Relaxed crystal structures

Ti18Si36N (Amm2), no spin, relaxed in r2SCAN:
{"group": "Amm2", "cell": {"a": 10.708, "b": 10.63, "c": 13.623}, "sites": [["Ti", "2a", 0, 0, 0.1032], ["Ti", "4c", 0.3329, 0, 0.1312], ["Ti", "4d", 0, 0.3322, 0.1307], ["Ti", "8f", 0.3344, 0.3337, 0.13], ["Si", "2a", 0, 0, 0.4694], ["Si", "4c", 0.3344, 0, 0.4698], ["Si", "4d", 0, 0.3305, 0.4642], ["Si", "8f", 0.3344, 0.3337, 0.469], ["Si", "2a", 0, 0, 0.7766], ["Si", "4c", 0.3333, 0, 0.7776], ["Si", "4d", 0, 0.3289, 0.7852], ["Si", "8f", 0.3347, 0.3312, 0.7764], ["Ti", "2b", 0.5, 0, 0.9237], ["Ti", "4c", 0.169, 0, 0.9213], ["Ti", "4e", 0.5, 0.3325, 0.9235], ["Ti", "8f", 0.169, 0.3328, 0.9232], ["Si", "2b", 0.5, 0, 0.5865], ["Si", "4c", 0.1667, 0, 0.5853], ["Si", "4e", 0.5, 0.3338, 0.5855], ["Si", "8f", 0.1668, 0.3326, 0.5834], ["Si", "2b", 0.5, 0, 0.2776], ["Si", "4c", 0.1722, 0, 0.2832], ["Si", "4e", 0.5, 0.334, 0.277], ["Si", "8f", 0.1688, 0.3333, 0.2757], ["N", "2a", 0, 0, 0.2473]]}

Ti12Al12Si12H (Amm2), no spin, relaxed in r2SCAN:
{"group": "Amm2", "cell": {"a": 7.29, "b": 11.185, "c": 13.186}, "sites": [["Ti", "2a", 0, 0, 0.1], ["Ti", "2b", 0.5, 0, 0.0965], ["Ti", "4d", 0, 0.3318, 0.0957], ["Ti", "4e", 0.5, 0.3329, 0.0958], ["Si", "2a", 0, 0, 0.44], ["Si", "2b", 0.5, 0, 0.44], ["Si", "4d", 0, 0.327, 0.4359], ["Si", "4e", 0.5, 0.3337, 0.4406], ["Al", "2a", 0, 0, 0.7545], ["Al", "2b", 0.5, 0, 0.7567], ["Al", "4d", 0, 0.3337, 0.7596], ["Al", "4e", 0.5, 0.3331, 0.758], ["Ti", "4c", 0.2492, 0, 0.9195], ["Ti", "8f", 0.251, 0.3337, 0.9207], ["Si", "4c", 0.2497, 0, 0.5767], ["Si", "8f", 0.2506, 0.3338, 0.5769], ["Al", "4c", 0.2514, 0, 0.2596], ["Al", "8f", 0.2503, 0.3332, 0.258], ["H", "2a", 0, 0, 0.9619]]}

TiAlSi (Cmcm), no spin, relaxed in r2SCAN:
{"group": "Cmcm", "cell": {"a": 3.724, "b": 13.148, "c": 3.644}, "sites": [["Ti", "4c", 0, 0.0874, 0.25], ["Si", "4c", 0, 0.4312, 0.25], ["Al", "4c", 0, 0.7498, 0.25]]}

TiSi2 (Cmcm), relaxed in r2SCAN-L:
{"group": "Cmcm", "cell": {"a": 3.523, "b": 13.656, "c": 3.56}, "sites": [["Ti", "4c", 0, 0.1042, 0.25], ["Si", "4c", 0, 0.4429, 0.25], ["Si", "4c", 0, 0.7502, 0.25]]}

Ti18Si36As (Cm), no spin, relaxed in r2SCAN:
{"group": "Cm", "cell": {"a": 13.614, "b": 10.693, "c": 10.853, "beta": 90.18}, "sites": [["Ti", "2a", 0.1032, 0, 0.075], ["Ti", "2a", 0.0909, 0, 0.4158], ["Ti", "2a", 0.0919, 0, 0.7378], ["Ti", "4b", 0.0952, 0.3353, 0.0749], ["Ti", "4b", 0.0964, 0.3328, 0.4104], ["Ti", "4b", 0.0961, 0.3331, 0.7395], ["Si", "2a", 0.4607, 0, 0.0748], ["Si", "2a", 0.4375, 0, 0.4082], ["Si", "2a", 0.4351, 0, 0.7407], ["Si", "4b", 0.4343, 0.3342, 0.0738], ["Si", "4b", 0.4323, 0.3318, 0.4083], ["Si", "4b", 0.4328, 0.3316, 0.7422], ["Si", "2a", 0.7444, 0, 0.0745], ["Si", "2a", 0.7439, 0, 0.4111], ["Si", "2a", 0.7435, 0, 0.7386], ["Si", "4b", 0.7405, 0.301, 0.0725], ["Si", "4b", 0.7419, 0.3262, 0.4173], ["Si", "4b", 0.7421, 0.3285, 0.7363], ["Ti", "2a", 0.888, 0, 0.2423], ["Ti", "2a", 0.889, 0, 0.5758], ["Ti", "2a", 0.8882, 0, 0.9067], ["Ti", "4b", 0.8859, 0.3355, 0.2389], ["Ti", "4b", 0.8884, 0.3335, 0.5743], ["Ti", "4b", 0.8868, 0.3357, 0.908], ["Si", "2a", 0.5601, 0, 0.2483], ["Si", "2a", 0.5511, 0, 0.5752], ["Si", "2a", 0.5588, 0, 0.901], ["Si", "4b", 0.5465, 0.3325, 0.2422], ["Si", "4b", 0.5475, 0.3319, 0.5755], ["Si", "4b", 0.5495, 0.3337, 0.9079], ["As", "2a", 0.2345, 0, 0.2703], ["Si", "2a", 0.2409, 0, 0.5751], ["Si", "2a", 0.2366, 0, 0.8756], ["Si", "4b", 0.242, 0.3363, 0.2472], ["Si", "4b", 0.2424, 0.3372, 0.576], ["Si", "4b", 0.2421, 0.3372, 0.9018], ["Si", "2a", 0.2963, 0, 0.0692]]}
